Relaxed structures from a DFT study of the gas-phase protolysis Si(CH3)3(N(CH3)2) + HI → SiI(CH3)2(N(CH3)2) + CH4

They can include metastable forms and fragments. Learned potentials proposed many of the starting structures.

A free molecule (4 C, 12 H, 1 I, 1 N and 1 Si atoms, singlet), relaxed in ωB97X-D3(BJ):
19
pbc="F F F"
C 0.537 -1.654 1.134
H 1.039 -1.017 1.876
H 1.314 -2.235 0.599
H -0.104 -2.365 1.682
N -0.268 -0.851 0.227
C -0.997 -1.668 -0.731
H -1.634 -1.041 -1.372
H -1.652 -2.38 -0.201
H -0.318 -2.249 -1.386
Si 0.308 0.688 -0.259
C 0.975 1.648 1.185
H 1.273 2.651 0.843
H 1.862 1.172 1.626
H 0.205 1.758 1.965
C -0.989 1.631 -1.198
H -0.605 2.635 -1.433
H -1.903 1.738 -0.592
H -1.247 1.144 -2.149
I 2.204 0.395 -1.818
